Relaxed surfaces of Ho4In3 (I4/mmm)

Miller indices refer to the conventional cell with roughly a = 3.7 Å, c = 26.8 Å. A slab's termination, or an adsorbate's site, needn't be the most stable one. Unless it was free, the lattice is the bulk crystal's, which may come from another functional.

A (107) slab (20 Ho and 15 In atoms, net moment 6.4 μB), relaxed in r2SCAN+rVV10:
35
Lattice="3.7129 0 0 -1.8564 18.6347 0 0 0 26.2316" pbc="T T F"
Ho -0.001 13.262 7.498
Ho 0 2.972 7.74
Ho 0 8.089 7.721
In 1.857 0.425 7.818
In 1.856 10.665 7.786
In 1.856 5.517 7.909
Ho 1.856 16.414 7.937
In 1.857 8.363 10.345
Ho 1.856 13.838 10.323
In 1.856 3.085 10.378
Ho 0 10.958 10.407
Ho 0 0.433 10.525
In 0 16.414 10.55
Ho 0 5.703 10.612
In 0 13.854 12.908
Ho 0 3.152 13.043
Ho 0 8.361 12.956
In 1.856 0.51 13.116
Ho 1.856 16.504 13.189
In 1.857 5.801 13.323
Ho 1.856 11.294 13.275
Ho 1.857 13.953 15.619
Ho 0 0.588 15.707
In 1.856 3.242 15.682
Ho 1.856 8.698 15.825
Ho 0 5.817 15.909
In 0 11.292 15.886
In 0 16.571 15.853
Ho 0 3.242 18.295
In 0 14.138 18.323
In 1.856 0.596 18.413
In 0 8.991 18.446
Ho 1.856 11.566 18.511
Ho 1.856 16.683 18.491
Ho 1.857 6.393 18.734

A (217) slab (32 Ho and 24 In atoms, net moment 6.8 μB), relaxed in r2SCAN+rVV10:
56
Lattice="8.3022 0 0 0.8302 14.5655 0 0 0 26.1393" pbc="T T F"
Ho 1.671 11.981 7.798
Ho 5.8 1.353 7.902
In 4.242 13.791 7.882
In 8.345 3.286 7.975
Ho 2.515 5.268 7.966
In 4.943 7.345 7.957
Ho 7.463 9.332 7.974
In 1.895 8.173 8.787
In 0.108 0.131 8.974
In 5.118 4.109 9.097
Ho 6.843 12.59 9.12
Ho 7.598 6.112 9.222
Ho 2.648 1.996 9.285
Ho 4.255 10.213 9.316
Ho 0.871 10.594 10.733
Ho 3.191 13.091 10.762
In 4.935 0.436 10.857
Ho 7.411 2.559 10.901
In 1.597 4.578 10.871
Ho 4.066 6.663 10.916
In 6.604 8.667 10.875
Ho 0.897 7.38 12.219
Ho 8.381 13.764 12.153
Ho 4.206 3.281 12.252
In 6.712 5.365 12.265
In 3.364 9.527 12.295
Ho 5.849 11.455 12.267
In 1.706 1.234 12.357
In 6.598 1.736 13.844
In 8.257 10.029 13.783
Ho 0.763 3.882 13.92
In 3.251 5.898 13.874
Ho 5.757 7.982 13.887
Ho 4.944 14.373 13.872
Ho 2.412 12.064 13.987
Ho 5.897 4.6 15.223
Ho 2.552 8.703 15.238
In 3.359 2.595 15.264
In 8.365 6.685 15.268
In 5.028 10.826 15.282
Ho 0.789 0.668 15.407
Ho 7.602 12.737 15.378
Ho 5.708 1.05 16.824
Ho 2.365 5.15 16.918
Ho 7.315 9.266 16.854
In 4.844 7.154 17.043
Ho 3.95 13.238 17.02
In 1.552 11.131 17.165
In 8.067 3.09 17.352
Ho 2.499 1.931 18.165
In 5.019 3.918 18.183
Ho 7.447 5.994 18.174
In 1.617 7.976 18.164
Ho 4.163 9.909 18.237
In 6.551 12.038 18.258
Ho 0.819 13.848 18.341

A (110) slab (20 Ho and 15 In atoms, net moment 0.9 μB), relaxed in r2SCAN+rVV10:
35
Lattice="5.2508 0 0 -2.6254 13.3559 0 0 0 25.8416" pbc="T T F"
In 0 3.707 7.494
In 2.625 9.649 7.494
In 0 0 7.565
Ho 2.625 1.867 7.685
Ho 0 11.489 7.685
Ho 2.625 5.42 7.793
Ho 0 7.936 7.793
Ho 0 5.58 10.239
Ho 2.625 7.776 10.239
In 2.625 0 10.305
Ho 0 1.88 10.298
Ho 2.625 11.476 10.298
In 2.625 3.747 10.374
In 0 9.609 10.374
In 0 0 12.921
Ho 2.625 1.853 12.921
In 0 3.781 12.921
Ho 2.625 5.582 12.921
Ho 0 7.774 12.921
In 2.625 9.574 12.921
Ho 0 11.503 12.921
In 2.625 0 15.536
Ho 0 1.88 15.544
In 2.625 3.747 15.467
In 0 9.609 15.467
Ho 2.625 11.476 15.544
Ho 0 5.58 15.603
Ho 2.625 7.776 15.603
Ho 2.625 5.42 18.049
Ho 0 7.936 18.049
Ho 2.625 1.867 18.157
Ho 0 11.489 18.157
In 0 0 18.276
In 0 3.707 18.347
In 2.625 9.649 18.347

A (001) slab (4 Ho and 3 In atoms, net moment 1.2 μB), relaxed in r2SCAN+rVV10:
7
Lattice="3.7129 0 0 0 3.7129 0 0 0 26.4335" pbc="T T F"
Ho 0 0 7.72
In 1.856 1.856 9.456
Ho 0 0 11.373
In 1.856 1.856 13.217
Ho 0 0 15.06
In 1.856 1.856 16.978
Ho 0 0 18.713

A (215) slab (32 Ho and 24 In atoms, net moment 6.9 μB), relaxed in r2SCAN+rVV10:
56
Lattice="8.3022 0 0 -4.1511 13.9861 0 0 0 27.9037" pbc="T T F"
Ho -0.025 9.866 8.014
In 2.55 11.73 8.071
Ho -3.316 13.807 8.157
In 3.221 2.027 8.471
Ho 5.736 3.976 8.718
In -0.19 6.262 8.822
In -0.82 12.449 9.397
Ho 5.828 0.474 9.496
In 0.066 2.535 9.471
Ho 2.364 8.011 9.478
Ho 5.062 10.415 9.457
In 5.08 6.699 10.019
Ho 2.431 4.603 10.21
Ho -0.84 8.531 10.96
Ho 1.552 10.885 10.964
In 4.031 12.929 10.991
Ho 2.366 0.962 11.271
In 4.859 2.877 11.472
Ho -0.875 4.891 11.667
In 1.619 6.906 12.3
Ho 4.191 8.87 12.384
Ho -1.695 11.509 12.469
In 0.826 13.559 12.6
Ho 7.454 1.535 12.68
In 1.606 3.488 13.211
Ho 4.209 5.397 13.324
In -1.58 7.291 13.739
Ho 3.344 11.902 13.913
Ho 0.807 9.476 13.99
In 1.58 0.101 14.165
Ho 4.093 1.995 14.58
In 6.696 3.904 14.692
Ho 0.849 5.857 15.223
In 3.325 7.82 15.304
Ho -2.456 9.869 15.435
Ho -0.04 12.508 15.519
In 6.683 0.486 15.604
Ho 0.875 2.501 16.236
In 3.443 4.515 16.432
Ho 5.936 6.431 16.632
In 0.12 8.45 16.913
Ho 2.599 10.494 16.939
Ho -3.311 12.848 16.944
Ho 5.871 2.789 17.694
In 3.222 0.693 17.885
In -0.066 4.857 18.432
Ho 2.475 6.918 18.408
Ho -0.911 10.964 18.447
Ho 1.787 13.367 18.426
In 4.971 8.929 18.506
In 0.19 1.13 19.081
Ho 2.566 3.416 19.185
In 5.081 5.365 19.433
Ho -0.835 7.572 19.746
In 1.601 9.648 19.833
Ho 4.176 11.513 19.89

A (219) slab (36 Ho and 27 In atoms, net moment 9.8 μB), relaxed in r2SCAN+rVV10:
63
Lattice="8.3022 0 0 -2.4907 15.304 0 0 0 28.0017" pbc="T T F"
Ho 5.808 8.443 7.874
In 3.359 6.437 8
Ho 0.864 4.5 8.203
In 6.703 2.463 8.487
Ho 4.195 0.488 8.575
Ho 4.982 11.861 8.764
In -0.698 13.678 8.765
In 0.124 7.369 9.053
Ho 2.588 9.303 9.184
In 3.459 3.362 9.409
Ho 5.926 5.335 9.533
Ho 1.027 1.294 9.774
In 4.314 14.718 9.809
Ho 1.901 12.679 10.17
Ho -0.74 10.245 10.327
In 5.101 8.155 10.798
Ho 2.504 6.075 11.011
In 0.007 3.967 11.156
Ho 5.722 2.03 11.471
In 0.744 15.22 11.598
Ho -1.782 13.249 11.685
Ho 4.112 10.898 12.012
In 1.584 8.977 12.174
Ho -0.768 6.891 12.329
In 5.034 4.932 12.641
Ho 2.576 2.876 12.723
In 0.111 0.838 12.882
Ho 3.4 14.19 13.055
Ho 0.882 11.82 13.345
In -1.582 9.821 13.422
Ho 4.132 7.766 13.799
In 1.66 5.675 14.001
Ho 7.491 3.584 14.203
In 4.902 1.529 14.58
Ho -0.051 14.834 14.657
Ho 5.733 12.463 14.947
In 3.21 10.511 15.12
Ho 0.745 8.473 15.278
In 6.589 6.418 15.36
Ho 4.089 4.459 15.673
In 1.736 2.373 15.828
Ho 7.511 0.452 15.989
Ho 2.613 13.405 16.316
In 0.086 11.434 16.404
Ho 5.901 9.32 16.531
In 3.314 7.382 16.845
Ho 0.817 5.274 16.991
In 6.522 3.195 17.203
Ho 4.061 1.105 17.674
Ho -1.071 13.975 17.831
Ho 2.294 10.055 18.227
In 4.818 11.936 18.193
Ho 5.697 6.014 18.469
In -0.138 7.988 18.593
Ho 0.733 2.046 18.818
In 3.197 3.981 18.948
In 1.528 12.976 19.237
Ho 4.15 14.793 19.237
Ho -0.874 10.862 19.427
In 4.921 8.887 19.515
Ho 2.457 6.849 19.799
In -0.038 4.912 20.002
Ho 5.815 2.907 20.128

A (111) slab (40 Ho and 30 In atoms, net moment 4.4 μB), relaxed in r2SCAN+rVV10 with the first 26 atoms held:
70
Lattice="5.2508 0 0 -2.6254 26.8406 0 0 0 28.2224" pbc="T T F"
Ho 2.625 14.883 11.771
In 0 16.753 11.955
Ho 2.625 18.555 12.132
Ho 0 20.807 12.353
In 2.625 22.609 12.53
Ho 0 24.479 12.714
In 2.625 26.327 12.896
Ho 2.625 1.334 13.077
In 0 3.205 13.261
Ho 2.625 5.007 13.438
Ho 0 7.258 13.659
In 2.625 9.06 13.837
Ho 0 10.93 14.02
In 2.625 12.778 14.202
Ho 0 14.626 14.384
In 2.625 16.497 14.567
Ho 0 18.298 14.745
Ho 2.625 20.55 14.966
In 0 22.352 15.143
Ho 2.625 24.222 15.327
In 0 26.07 15.508
Ho 0 1.078 15.69
In 2.625 2.948 15.874
Ho 0 4.75 16.051
Ho 2.625 7.001 16.272
In 0 8.803 16.449
In 0 0.136 7.784
Ho 2.625 1.904 7.948
In 0 3.676 7.925
Ho 2.625 5.394 8.336
In 2.625 9.627 8.466
Ho 0 7.89 8.579
Ho 0 11.46 8.796
In 2.625 13.307 8.833
Ho 0 15.134 9.136
In 2.625 17.012 9.196
Ho 0 18.705 9.632
In 0 22.855 9.761
Ho 2.625 21.119 9.87
Ho 2.625 24.711 10.058
In 0 26.491 10.137
Ho 0 1.576 10.535
In 2.625 3.46 10.739
Ho 0 5.31 10.793
Ho 2.625 7.485 11.003
In 0 9.315 11.293
Ho 2.625 11.175 11.396
In 0 13.039 11.594
Ho 2.625 10.663 16.648
In 0 12.517 16.814
Ho 2.625 14.374 17.005
In 0 16.234 17.11
Ho 2.625 18.055 17.389
Ho 0 20.25 17.594
In 2.625 22.129 17.643
Ho 0 24.031 17.985
Ho 2.625 0.826 18.305
In 2.625 25.928 18.343
Ho 2.625 4.426 18.531
In 0 2.679 18.669
Ho 0 6.846 18.772
In 2.625 8.533 19.221
Ho 0 10.421 19.269
In 2.625 12.262 19.572
Ho 0 14.12 19.613
Ho 0 17.699 19.805
In 2.625 15.957 19.944
Ho 2.625 20.147 20.033
Ho 2.625 23.598 20.361
In 0 21.826 20.497

A (111) slab (40 Ho and 30 In atoms, net moment 1.6 μB), relaxed in r2SCAN+rVV10 with the first 26 atoms held:
70
Lattice="5.2508 0 0 -2.6254 26.8406 0 0 0 28.2202" pbc="T T F"
In 2.625 26.327 11.771
Ho 2.625 1.334 11.952
In 0 3.205 12.136
Ho 2.625 5.007 12.313
Ho 0 7.258 12.535
In 2.625 9.06 12.712
Ho 0 10.93 12.896
In 2.625 12.778 13.077
Ho 0 14.626 13.259
In 2.625 16.497 13.443
Ho 0 18.298 13.62
Ho 2.625 20.55 13.841
In 0 22.352 14.018
Ho 2.625 24.222 14.202
In 0 26.07 14.384
Ho 0 1.078 14.565
In 2.625 2.948 14.749
Ho 0 4.75 14.926
Ho 2.625 7.001 15.147
In 0 8.803 15.325
Ho 2.625 10.674 15.508
In 0 12.521 15.69
Ho 2.625 14.369 15.872
In 0 16.24 16.055
Ho 2.625 18.042 16.233
Ho 0 20.293 16.454
In 2.625 13.321 7.814
Ho 0 11.572 7.884
In 2.625 17.003 8.018
Ho 0 15.137 8.061
Ho 0 18.677 8.512
In 0 22.924 8.644
Ho 2.625 21.18 8.749
Ho 2.625 24.757 8.975
In 0 26.597 9.027
Ho 0 1.603 9.315
In 2.625 3.49 9.379
Ho 0 5.185 9.816
In 0 9.133 9.783
Ho 2.625 7.535 10.075
Ho 2.625 11.093 10.276
In 0 13.037 10.556
Ho 2.625 14.907 10.656
In 0 16.746 10.899
Ho 2.625 18.585 10.963
Ho 0 20.779 11.182
In 2.625 22.61 11.468
Ho 0 24.469 11.582
In 2.625 22.125 16.562
Ho 0 23.952 16.83
In 2.625 25.801 16.985
Ho 2.625 0.818 17.188
In 0 2.668 17.289
Ho 2.625 4.494 17.538
Ho 0 6.709 17.755
In 2.625 8.654 17.96
Ho 0 10.447 18.239
In 2.625 12.278 18.435
Ho 0 14.117 18.488
Ho 0 17.721 18.715
In 2.625 15.964 18.819
Ho 2.625 20.167 18.916
In 0 21.817 19.408
Ho 2.625 23.694 19.435
In 0 25.534 19.746
Ho 0 0.531 19.788
Ho 0 4.12 19.977
In 2.625 2.373 20.106
Ho 2.625 6.524 20.175
In 0 8.134 20.471

A (111) slab (40 Ho and 30 In atoms, net moment 8.7 μB), relaxed in r2SCAN+rVV10:
70
Lattice="5.2508 0 0 -2.6254 26.8406 0 0 0 28.1827" pbc="T T F"
Ho 0 8.102 7.813
In 2.625 9.783 7.789
Ho 0 11.55 8.041
In 2.625 13.343 8.095
Ho 0 15.169 8.438
In 2.625 17.023 8.41
Ho 0 18.688 8.863
In 0 22.896 8.966
Ho 2.625 21.157 9.088
Ho 2.625 24.708 9.336
In 0 26.555 9.39
Ho 0 1.541 9.721
In 2.625 3.436 9.781
Ho 0 5.15 10.009
Ho 2.625 7.456 10.192
In 0 9.386 10.55
Ho 2.625 11.214 10.711
In 0 13.054 10.884
Ho 2.625 14.922 11.021
In 0 16.774 11.274
Ho 2.625 18.605 11.308
Ho 0 20.777 11.515
In 2.625 22.559 11.825
Ho 0 24.425 11.933
In 2.625 26.285 12.129
Ho 2.625 1.335 12.325
In 0 3.258 12.542
Ho 2.625 5.028 12.654
Ho 0 7.214 12.828
In 2.625 8.992 13.048
Ho 0 10.932 13.32
In 2.625 12.815 13.467
Ho 0 14.654 13.637
In 2.625 16.57 13.814
Ho 0 18.343 13.981
Ho 2.625 20.505 14.201
In 0 22.279 14.368
Ho 2.625 24.194 14.545
In 0 26.033 14.716
Ho 0 1.076 14.863
In 2.625 3.015 15.135
Ho 0 4.793 15.355
Ho 2.625 6.98 15.529
In 0 8.75 15.641
Ho 2.625 10.673 15.858
In 0 12.564 16.053
Ho 2.625 14.423 16.249
In 0 16.289 16.358
Ho 2.625 18.072 16.668
Ho 0 20.244 16.874
In 2.625 22.075 16.909
Ho 0 23.926 17.162
In 2.625 25.795 17.299
Ho 2.625 0.794 17.472
In 0 2.622 17.632
Ho 2.625 4.551 17.99
Ho 0 6.858 18.174
In 2.625 8.572 18.402
Ho 0 10.467 18.461
In 2.625 12.293 18.792
Ho 0 14.141 18.846
Ho 0 17.691 19.095
In 2.625 15.952 19.217
Ho 2.625 20.16 19.32
Ho 2.625 23.679 19.745
In 0 21.826 19.773
Ho 0 0.458 20.142
In 0 25.505 20.087
In 2.625 2.225 20.394
Ho 0 3.906 20.37

A (1 0 15) slab (28 Ho and 21 In atoms, net moment 3.6 μB), relaxed in r2SCAN+rVV10:
49
Lattice="3.7129 0 0 -1.8564 30.8837 0 0 0 30.1594" pbc="T T F"
Ho 0 3.73 7.955
In 1.856 6.051 8.749
Ho 0 0.386 9.173
Ho 0 8.316 9.916
In 1.856 2.677 10.259
Ho 1.856 27.986 10.502
In 1.856 10.534 11.094
Ho 0 5.093 11.391
In 0 30.332 11.534
Ho 0 12.995 11.58
Ho 1.856 24.596 11.818
Ho 0 17.842 12.302
In 1.856 7.495 12.434
In 1.856 15.344 12.465
Ho 0 1.823 12.739
In 0 26.924 12.805
Ho 1.856 20.72 13.446
Ho 0 9.81 13.663
In 1.856 4.223 13.84
In 0 23.333 13.937
Ho 1.856 29.286 13.964
In 1.856 12.371 14.178
Ho 0 6.588 14.94
Ho 0 14.78 15.031
In 1.856 0.754 15.08
Ho 1.856 17.612 15.128
Ho 1.856 25.804 15.22
In 0 20.021 15.981
Ho 0 3.106 16.196
In 1.856 9.059 16.223
In 0 28.17 16.319
Ho 1.856 22.582 16.497
Ho 0 11.673 16.714
In 1.856 5.468 17.354
Ho 1.856 30.57 17.421
In 0 17.049 17.694
In 0 24.897 17.725
Ho 1.856 14.551 17.858
Ho 0 7.797 18.342
In 1.856 2.061 18.626
Ho 1.856 19.398 18.579
Ho 1.856 27.299 18.769
In 0 21.858 19.065
Ho 0 4.407 19.657
In 0 29.716 19.9
Ho 1.856 24.076 20.244
Ho 0 1.123 20.987
In 0 26.342 21.41
Ho 1.856 28.663 22.204

A (112) slab (40 Ho and 30 In atoms, net moment 5.2 μB), relaxed in r2SCAN+rVV10:
70
Lattice="10.5016 0 0 0 13.6115 0 0 0 28.2204" pbc="T T F"
In 0.005 0.168 7.816
Ho 2.623 1.893 8.161
Ho 7.891 1.913 8.157
In 0.01 3.631 8.274
In 5.257 3.703 8.308
Ho 7.896 5.336 8.842
Ho 2.622 5.313 8.895
In 7.874 9.474 9.332
Ho 5.248 7.743 9.353
Ho 0.018 7.765 9.406
In 2.644 9.491 9.353
Ho 0.01 11.273 9.838
Ho 5.261 11.262 9.899
In 7.877 13.001 9.91
In 2.645 13.009 9.978
Ho 5.267 1.223 10.487
Ho 0.003 1.278 10.723
In 2.691 3.097 11.071
In 7.826 3.166 11.051
Ho 0.015 4.924 11.297
Ho 5.246 5.031 11.31
Ho 7.899 7.135 11.697
Ho 2.612 7.182 11.754
In 5.274 8.937 12.202
In 10.486 9.019 12.234
Ho 2.64 10.79 12.431
Ho 7.866 10.812 12.393
In 5.257 12.622 12.787
In 10.498 12.533 12.873
Ho 2.619 0.753 13.146
Ho 7.885 0.792 13.07
In 5.246 2.631 13.468
In 0.006 2.656 13.601
Ho 2.634 4.441 13.883
Ho 7.869 4.444 13.92
Ho 0.007 6.636 14.301
Ho 5.243 6.638 14.337
In 7.87 8.424 14.62
In 2.63 8.449 14.752
Ho 5.257 10.327 15.074
Ho 10.493 10.287 15.151
In 7.88 12.159 15.347
In 2.619 12.069 15.433
Ho 0.01 0.267 15.827
Ho 5.236 0.29 15.79
In 2.602 2.143 16.019
In 7.891 2.061 15.987
Ho 5.264 3.897 16.466
Ho 10.478 3.945 16.523
Ho 2.631 6.049 16.91
Ho 7.862 6.156 16.924
In 5.185 7.982 17.149
In 0.05 7.914 17.169
Ho 7.873 9.801 17.498
Ho 2.61 9.856 17.733
In 5.232 11.682 18.243
In 10.5 11.69 18.311
Ho 2.615 13.429 18.322
Ho 7.867 13.418 18.382
Ho 7.858 3.315 18.814
In 0.002 1.606 18.888
In 5.232 1.589 18.867
Ho 2.628 3.336 18.867
Ho 5.254 5.766 19.325
Ho 10.482 5.744 19.378
In 2.619 7.376 19.913
In 7.867 7.448 19.946
Ho 5.253 9.187 20.06
Ho 10.486 9.166 20.063
In 7.871 10.911 20.405

A (109) slab (20 Ho and 15 In atoms, net moment 6.4 μB), relaxed in r2SCAN+rVV10:
35
Lattice="3.7129 0 0 -1.8564 21.39 0 0 0 26.3235" pbc="T T F"
Ho 0 5.107 7.676
In 1.856 7.56 7.826
Ho 0 10.019 8.312
In 1.856 12.441 8.971
Ho 0 14.983 9.078
In 1.856 17.537 9.132
Ho 0 20.13 9.065
Ho 0 1.771 9.413
In 1.856 4.362 10.072
Ho 0 7.119 10.576
In 1.856 9.764 10.948
Ho 0 12.344 11.645
In 1.856 15.032 11.799
Ho 0 17.592 11.751
Ho 1.856 20.524 11.937
In 1.856 1.737 11.984
Ho 0 4.296 12.709
In 1.856 6.889 13.162
Ho 0 9.483 13.614
In 1.856 12.042 14.34
Ho 0 14.645 14.387
In 0 20.137 14.524
Ho 1.856 17.576 14.573
Ho 0 1.435 14.678
In 1.856 4.014 15.376
Ho 0 6.66 15.748
In 1.856 9.417 16.251
Ho 0 12.008 16.91
In 0 17.632 17.191
Ho 1.856 20.185 17.246
Ho 1.856 15.038 17.259
In 1.856 1.337 17.353
Ho 0 3.76 18.012
In 1.856 6.219 18.497
Ho 0 8.672 18.647

A (1 0 13) slab (24 Ho and 18 In atoms, net moment 5.6 μB), relaxed in r2SCAN+rVV10:
42
Lattice="3.7129 0 0 -1.8564 27.5828 0 0 0 28.6419" pbc="T T F"
Ho 0 4.142 7.811
In 1.856 6.521 8.43
Ho 0 0.879 9.237
Ho 0 8.87 9.444
In 1.856 3.24 10.178
In 1.856 11.158 10.501
Ho 1.856 25.273 10.756
Ho 0 13.635 11.046
Ho 0 5.738 11.12
Ho 0 18.567 11.439
In 1.856 0.08 11.665
In 1.856 16.065 11.786
In 1.856 8.212 12.001
Ho 1.856 21.478 12.385
Ho 0 2.508 12.689
In 0 24.086 12.927
Ho 0 10.579 13.13
In 1.856 4.989 13.588
In 1.856 13.126 13.693
Ho 1.856 26.605 14.097
Ho 1.856 18.442 14.284
Ho 0 15.578 14.357
Ho 0 7.415 14.545
In 0 20.894 14.949
In 1.856 1.448 15.054
Ho 1.856 23.441 15.512
In 1.856 9.934 15.715
Ho 0 3.929 15.953
Ho 0 12.542 16.257
In 0 25.808 16.641
In 0 17.955 16.856
In 1.856 6.357 16.977
Ho 1.856 15.453 17.203
Ho 0 0.699 17.522
Ho 1.856 20.385 17.595
Ho 0 8.747 17.886
In 0 22.862 18.141
In 1.856 3.197 18.464
Ho 1.856 25.15 19.198
Ho 0 5.558 19.405
In 0 27.499 20.212
Ho 0 2.295 20.83

A (1 0 13) slab (36 Ho and 27 In atoms, net moment 1.1 μB), relaxed in r2SCAN+rVV10:
63
Lattice="3.7129 0 0 -1.8564 27.5828 0 0 0 34.0353" pbc="T T F"
Ho 0 3.697 8.049
In 1.856 6.076 8.628
Ho 0 8.529 9.245
Ho 0 0.549 9.508
In 1.856 10.927 9.979
Ho 0 13.46 10.383
In 1.856 2.91 10.478
In 1.856 15.903 10.995
Ho 1.856 25.052 11.162
Ho 0 5.447 11.32
Ho 0 18.501 11.599
In 1.856 8.034 11.829
In 0 27.472 11.967
Ho 1.856 21.446 12.537
Ho 0 10.512 12.639
Ho 0 2.32 13.04
In 1.856 13.15 13.019
In 0 23.975 13.426
Ho 0 15.657 13.652
In 1.856 4.817 13.886
Ho 0 7.385 14.41
Ho 1.856 18.47 14.519
Ho 1.856 26.559 14.464
In 0 21.023 15.076
In 1.856 9.982 15.233
In 1.856 1.398 15.486
Ho 0 12.522 15.585
Ho 1.856 23.487 16.017
Ho 0 3.913 16.351
Ho 1.856 15.312 16.484
In 1.856 6.448 16.935
In 0 25.928 17.018
In 0 17.826 17.101
Ho 0 8.962 17.551
Ho 1.856 20.361 17.684
Ho 0 0.787 18.018
Ho 1.856 11.752 18.45
In 0 22.876 18.549
In 0 14.292 18.802
In 1.856 3.251 18.96
Ho 0 5.805 19.516
Ho 1.856 16.889 19.625
Ho 1.856 25.298 19.571
In 0 19.457 20.149
Ho 1.856 8.618 20.383
In 1.856 0.299 20.609
In 0 11.124 21.016
Ho 1.856 21.954 20.995
Ho 1.856 13.762 21.396
Ho 0 2.828 21.499
In 0 24.385 22.068
In 0 16.24 22.207
Ho 1.856 5.773 22.437
Ho 1.856 18.827 22.715
Ho 1.856 26.805 22.873
In 0 8.371 23.04
In 0 21.364 23.557
Ho 1.856 10.814 23.653
In 0 13.347 24.057
Ho 1.856 23.726 24.527
Ho 1.856 15.746 24.79
In 0 18.198 25.407
Ho 1.856 20.577 25.986

A (213) slab (32 Ho and 24 In atoms, net moment 8.3 μB), relaxed in r2SCAN+rVV10 with the first 22 atoms held:
56
Lattice="8.3022 0 0 -0.8302 13.5862 0 0 0 29.0834" pbc="T T F"
Ho 3.321 12.522 12.091
Ho 0.83 6.518 12.366
In 6.642 0.913 12.567
Ho 3.321 8.894 12.768
Ho 0.83 2.891 13.043
In 5.812 10.826 13.252
In 3.321 4.891 13.514
Ho 0 12.826 13.723
Ho 5.812 6.823 13.999
In 3.321 1.218 14.199
Ho 0 9.199 14.4
Ho 5.812 3.195 14.675
In 2.491 11.131 14.884
In 0 5.195 15.147
Ho 4.981 13.131 15.356
Ho 2.491 7.127 15.631
In 0 1.522 15.832
Ho 4.981 9.503 16.032
Ho 2.491 3.5 16.307
In 7.472 11.435 16.516
In 4.981 5.499 16.779
Ho 1.66 13.435 16.988
In 0.058 0.067 7.938
Ho 2.489 1.931 8.319
In 4.92 3.884 8.796
Ho 1.781 12.015 8.943
In 5.156 0.382 9.069
Ho 7.411 5.808 9.235
Ho 1.576 8.362 9.644
Ho 7.536 2.396 9.783
In 4.12 10.072 9.87
In 1.787 4.477 9.962
Ho 6.535 12.106 10.397
Ho 4.18 6.283 10.798
In 1.526 0.557 10.943
Ho 6.644 8.622 11.129
Ho 4.064 2.51 11.471
In 0.782 10.56 11.606
In 6.615 4.552 11.92
Ho 7.58 7.437 17.242
In 5.011 1.83 17.539
Ho 1.669 9.895 17.756
Ho 7.484 3.798 18.005
In 4.247 11.787 18.129
In 1.694 5.605 18.525
Ho 7.548 0.269 18.623
Ho 4.04 7.675 18.887
In 1.698 2.2 19.21
Ho 6.652 10.009 19.218
Ho 4.183 4.095 19.557
In 6.573 6.174 19.924
In 0.592 12.072 20.116
Ho 4.033 0.352 20.186
Ho 0.88 7.865 20.342
Ho 3.268 10.597 20.77
In 5.819 12.287 21.162

A (102) slab (28 Ho and 21 In atoms, net moment 10.4 μB), relaxed in r2SCAN+rVV10 with the first 18 atoms held:
49
Lattice="3.7129 0 0 0 27.7248 0 0 0 27.5572" pbc="T T F"
Ho 1.856 20.889 11.55
Ho 0 14.657 11.745
In 1.856 8.771 12.035
In 0 2.605 12.248
Ho 1.856 24.444 12.538
Ho 0 18.212 12.733
In 1.856 12.371 13.036
Ho 0 6.529 13.339
Ho 1.856 0.297 13.533
In 0 22.136 13.824
In 1.856 15.971 14.037
Ho 0 10.084 14.327
Ho 1.856 3.852 14.521
In 0 25.736 14.824
Ho 1.856 19.895 15.127
Ho 0 13.663 15.322
In 1.856 7.777 15.612
In 0 1.611 15.825
In 0 0.091 7.798
Ho 1.856 21.936 8.124
Ho 0 15.464 8.414
In 1.856 9.868 8.645
In 0 3.566 8.792
Ho 1.856 25.501 8.87
In 1.856 13.121 9.17
Ho 0 19.216 9.152
Ho 0 7.528 9.681
Ho 1.856 1.299 10.007
In 0 23.229 10.217
In 1.856 16.97 10.428
Ho 0 11.142 10.813
Ho 1.856 4.874 10.955
In 0 26.699 11.194
Ho 1.856 23.499 16.149
Ho 0 17.255 16.344
In 1.856 11.299 16.707
Ho 0 5.493 16.835
Ho 1.856 26.981 17.049
In 0 21.127 17.449
In 1.856 14.959 17.579
Ho 0 9.005 17.993
Ho 1.856 2.901 18.177
In 0 25.016 18.705
Ho 0 12.693 18.803
Ho 1.856 18.867 18.757
In 1.856 6.627 19.036
In 0 0.549 19.198
Ho 1.856 22.662 19.452
Ho 0 16.106 19.767

A (101) slab (16 Ho and 12 In atoms, net moment 5.1 μB), relaxed in r2SCAN+rVV10:
28
Lattice="3.7129 0 0 -1.8564 13.4843 0 0 0 29.5387" pbc="T T F"
Ho 1.856 1.341 8.045
Ho 1.856 4.884 8.147
In 1.856 9.55 8.872
In 1.856 12.673 9.183
Ho 0 7.216 9.847
In 0 3.074 9.954
Ho 0 10.885 11.062
Ho 1.856 0.954 11.516
Ho 1.856 4.971 11.696
In 1.856 8.454 12.187
In 1.856 12.41 13.226
In 0 2.947 13.307
Ho 0 6.678 13.997
Ho 0 10.091 14.485
Ho 1.856 0.838 15.054
Ho 1.856 4.251 15.542
In 1.856 7.981 16.232
In 1.856 12.003 16.313
In 0 2.475 17.352
Ho 0 5.958 17.842
Ho 0 9.974 18.022
Ho 1.856 0.043 18.477
In 1.856 7.855 19.585
Ho 1.856 3.713 19.691
In 1.856 11.74 20.356
In 0 1.379 20.667
Ho 0 6.045 21.392
Ho 0 9.588 21.494

A (101) slab (24 Ho and 18 In atoms, net moment 8.5 μB), relaxed in r2SCAN+rVV10:
42
Lattice="3.7129 0 0 -1.8564 13.4843 0 0 0 36.8937" pbc="T T F"
Ho 1.857 1.409 7.972
Ho 1.856 5.035 8.229
In 1.857 9.399 8.851
In 1.857 12.664 9.025
In 0 3.112 9.9
Ho 0 7.188 10.094
Ho 0 10.904 10.922
Ho 1.857 0.947 11.398
Ho 1.857 4.856 11.829
In 1.856 8.601 12.303
In 1.857 12.427 13.069
In 0 2.735 13.353
Ho 0 6.723 14.064
Ho 0 10.252 14.48
Ho 1.857 0.638 15.058
Ho 1.857 4.187 15.519
In 1.856 8.262 16.177
In 1.856 11.926 16.528
In 0 2.208 17.182
Ho 0 6.161 17.659
Ho 0 9.907 18.237
Ho 1.857 -0.001 18.656
Ho 1.856 3.745 19.235
In 1.856 7.698 19.712
In 1.856 11.464 20.366
In 0 1.644 20.716
Ho 0 5.719 21.375
Ho 0 9.269 21.836
Ho 0 13.139 22.414
Ho 1.857 3.183 22.83
In 1.856 7.171 23.541
In 1.856 10.963 23.825
In 0 1.305 24.591
Ho 0 5.05 25.065
Ho 0 8.959 25.495
Ho 0 12.487 25.971
Ho 1.856 2.718 26.8
In 1.856 6.794 26.994
In 1.856 10.726 27.869
In 0 0.507 28.043
Ho 0 4.871 28.665
Ho 0 8.497 28.922
